Relaxed structures: P-3m1 TiSe2(0001) on C2/c Nb2O5(001)

8 cells of TiSe2(0001) on 3 of Nb2O5(001), with [1-540] along [1-30]; the film is strained by +4.0% and +3.0% in the plane and −1.7% along its normal. The learned potential PET-MAD placed the film on the substrate, for up to three pairs of terminations. DFT then relaxed up to 6 Å on each side of the interface, with the rest of the substrate held and the rest of the film rigid, and the same atoms of each slab alone.

The interface (42 Nb, 105 O, 32 Se and 16 Ti atoms), relaxed in r2SCAN+rVV10:
195
Lattice="-7.3021 -6.385 0 7.3021 -6.385 0 0 0 44.8" pbc="T T F"
O -0.197 -12.45 7.167
O -2.631 -6.065 7.167
O 2.237 -6.065 7.167
O -5.023 -4.962 8.114
O -0.155 -4.962 8.114
O 4.713 -4.962 8.114
O -4.031 -8.228 8.321
O 0.837 -8.228 8.321
O -1.597 -1.843 8.321
Nb -3.565 -6.312 8.562
Nb 1.303 -6.312 8.562
Nb 6.171 -6.312 8.562
Nb 1.222 -10.023 8.911
Nb -1.212 -3.638 8.911
Nb 3.656 -3.638 8.911
O -0.355 -10.857 9.468
O -2.789 -4.472 9.468
O 2.079 -4.472 9.468
O -2.128 -6.971 9.872
O 2.74 -6.971 9.872
O 0.306 -0.587 9.872
O -2.739 -9.77 10.411
O 2.129 -9.77 10.411
O -0.305 -3.384 10.411
O -4.549 -5.982 10.82
O 0.319 -5.982 10.82
O 5.187 -5.982 10.82
O -0.501 -8.805 11.403
O 4.367 -8.805 11.403
Nb -6.053 -7.034 11.432
Nb -1.184 -7.034 11.432
Nb 3.684 -7.034 11.432
O 1.933 -2.42 11.403
Nb -1.184 -10.632 11.498
Nb -3.618 -4.247 11.498
Nb 1.25 -4.247 11.498
O 0.351 -11.604 12.128
O -2.083 -5.219 12.128
O 2.785 -5.219 12.128
O -2.715 -7.716 12.636
O 2.153 -7.716 12.636
O -0.281 -1.331 12.636
O -2.158 -10.604 12.996
O -4.592 -4.219 12.996
O 0.276 -4.219 12.996
O -5.22 -6.727 13.506
O -0.352 -6.727 13.506
O 4.516 -6.727 13.506
Nb 1.175 -11.314 14.162
O 0.486 -9.53 14.158
Nb -3.693 -7.746 14.154
Nb 1.175 -7.746 14.154
Nb -1.259 -4.928 14.162
Nb 3.609 -4.928 14.162
O -1.948 -3.145 14.158
O 2.92 -3.145 14.158
Nb -1.259 -1.361 14.154
O -0.352 -12.332 14.811
O -2.786 -5.947 14.811
O 2.082 -5.947 14.811
O -2.158 -8.455 15.321
O 2.71 -8.455 15.321
O 0.276 -2.07 15.321
O -5.144 -4.939 15.673
O -0.276 -4.939 15.673
O 4.592 -4.939 15.673
O -4.516 -7.447 16.183
O 0.352 -7.447 16.183
O 5.22 -7.447 16.183
O -0.486 -10.25 16.835
Nb -1.175 -8.466 16.832
Nb 3.693 -8.466 16.832
Nb -3.609 -5.649 16.839
Nb 1.259 -5.649 16.839
Nb 6.127 -5.649 16.839
O -2.92 -3.865 16.835
O 1.948 -3.865 16.835
Nb 1.259 -2.081 16.832
O -6.95 -6.667 17.488
O -2.082 -6.667 17.488
O 2.786 -6.667 17.488
O -2.71 -9.175 17.998
O 2.158 -9.175 17.998
O -0.276 -2.79 17.998
O -4.592 -5.659 18.35
O 0.276 -5.659 18.35
O 5.144 -5.659 18.35
O -5.22 -8.167 18.86
O -0.352 -8.167 18.86
O 4.516 -8.167 18.86
O 0.486 -10.97 19.513
Nb -3.693 -9.186 19.509
Nb 1.175 -9.186 19.509
Nb -6.127 -6.369 19.517
Nb -1.259 -6.369 19.517
Nb 3.609 -6.369 19.517
O -1.948 -4.585 19.513
O 2.92 -4.585 19.513
Nb -1.259 -2.801 19.509
O -2.786 -7.388 20.165
O 2.082 -7.387 20.165
O -0.352 -1.002 20.165
O -2.147 -9.913 20.65
O 2.724 -9.909 20.633
O 0.291 -3.527 20.645
O -5.141 -6.394 21.028
O -0.274 -6.395 21.029
O 4.597 -6.393 21.029
O 0.353 -8.901 21.533
O -2.078 -2.514 21.527
O 2.791 -2.515 21.53
Nb -3.61 -3.506 22.148
Nb -1.184 -9.881 22.166
Nb -3.598 -7.089 22.21
Nb 1.263 -7.09 22.22
Nb 6.136 -7.088 22.219
O -2.91 -5.312 22.222
O 1.951 -5.314 22.238
Nb 1.257 -3.502 22.16
O -0.485 -11.694 22.252
O -2.102 -8.134 22.823
O 2.764 -8.136 22.828
O 0.338 -1.746 22.821
O 2.131 -10.728 23.247
O -0.299 -4.328 23.278
O 4.575 -4.337 23.297
O -4.55 -7.13 23.759
O 0.309 -7.126 23.768
O 5.177 -7.146 23.763
O -2.804 -3.273 24.14
O -0.356 -9.635 24.175
O 2.093 -3.271 24.167
Nb 1.217 -10.471 24.75
Nb -1.22 -4.051 24.772
Nb 3.666 -4.074 24.8
Nb -1.135 -7.77 25.081
Nb 3.72 -7.806 25.053
Nb 1.316 -1.406 25.062
O -6.436 -5.883 25.34
O -1.576 -5.852 25.332
O 3.329 -5.89 25.366
O -2.561 -9.108 25.538
O 2.26 -9.114 25.508
O -0.136 -2.702 25.507
O 4.716 -8.196 26.38
O -4.974 -8.09 26.398
O -0.137 -8.025 26.43
Se -0.393 -9.993 28.836
Se -2.243 -6.767 28.815
Se 1.446 -6.761 28.829
Se -4.047 -3.577 28.825
Se -0.403 -3.566 28.812
Se 3.254 -3.596 28.818
Se -5.908 -6.736 28.889
Se 5.092 -6.73 28.895
Ti -2.243 -8.897 30.276
Ti 1.391 -8.899 30.295
Ti -4.037 -5.702 30.308
Ti -0.369 -5.702 30.268
Ti 3.278 -5.708 30.335
Ti -2.26 -2.513 30.315
Ti 1.408 -2.509 30.299
Ti -0.39 -12.088 30.395
Se -0.402 -7.822 31.747
Se 1.435 -10.995 31.804
Se -4.043 -7.837 31.758
Se 3.245 -7.837 31.778
Se -2.221 -4.64 31.765
Se 1.408 -4.629 31.77
Se 5.058 -4.6 31.809
Se -0.397 -1.468 31.791
Se -0.404 -9.936 34.804
Se -5.88 -6.743 34.804
Se -2.229 -6.743 34.804
Se 1.422 -6.743 34.804
Se 5.073 -6.743 34.804
Se -4.055 -3.551 34.804
Se -0.404 -3.551 34.804
Se 3.247 -3.551 34.804
Ti -0.409 -12.075 36.278
Ti -2.234 -8.883 36.278
Ti 1.417 -8.883 36.278
Ti -4.06 -5.69 36.278
Ti -0.409 -5.69 36.278
Ti 3.242 -5.69 36.278
Ti -2.234 -2.498 36.278
Ti 1.417 -2.498 36.278
Se 1.423 -10.995 37.749
Se -4.053 -7.803 37.749
Se -0.402 -7.803 37.749
Se 3.249 -7.803 37.749
Se -2.228 -4.61 37.749
Se 1.423 -4.61 37.749
Se 5.074 -4.61 37.749
Se -0.403 -1.418 37.749

The strained slab of P-3m1 TiSe2(0001) alone (32 Se and 16 Ti atoms), relaxed in r2SCAN+rVV10:
48
Lattice="-7.3021 -6.385 0 7.3021 -6.385 0 0 0 22.4" pbc="T T F"
Se -0.389 -9.938 6.689
Se -5.878 -6.746 6.689
Se -2.226 -6.746 6.689
Se 1.425 -6.746 6.689
Se 5.076 -6.745 6.689
Se -4.041 -3.554 6.688
Se -0.389 -3.553 6.688
Se 3.261 -3.553 6.688
Ti -0.353 -12.066 8.162
Ti -2.266 -8.876 8.161
Ti 1.383 -8.87 8.164
Ti -4.005 -5.681 8.162
Ti -0.356 -5.678 8.161
Ti 3.296 -5.68 8.162
Ti -2.269 -2.488 8.159
Ti 1.385 -2.487 8.165
Se 1.424 -10.997 9.631
Se -4.042 -7.805 9.632
Se -0.391 -7.804 9.633
Se 3.26 -7.804 9.632
Se -2.227 -4.611 9.632
Se 1.423 -4.612 9.632
Se 5.075 -4.612 9.631
Se -0.392 -1.419 9.632
Se -0.393 -9.924 12.67
Se -5.87 -6.731 12.67
Se -2.219 -6.731 12.67
Se 1.432 -6.731 12.67
Se 5.083 -6.731 12.67
Se -4.045 -3.539 12.67
Se -0.394 -3.539 12.67
Se 3.257 -3.539 12.67
Ti -0.399 -12.063 14.144
Ti -2.224 -8.87 14.144
Ti 1.427 -8.87 14.144
Ti -4.05 -5.678 14.144
Ti -0.399 -5.678 14.144
Ti 3.252 -5.678 14.144
Ti -2.224 -2.485 14.144
Ti 1.427 -2.486 14.144
Se 1.433 -10.983 15.615
Se -4.043 -7.791 15.615
Se -0.392 -7.791 15.615
Se 3.259 -7.791 15.615
Se -2.218 -4.598 15.615
Se 1.433 -4.598 15.615
Se 5.084 -4.598 15.615
Se -0.392 -1.406 15.615
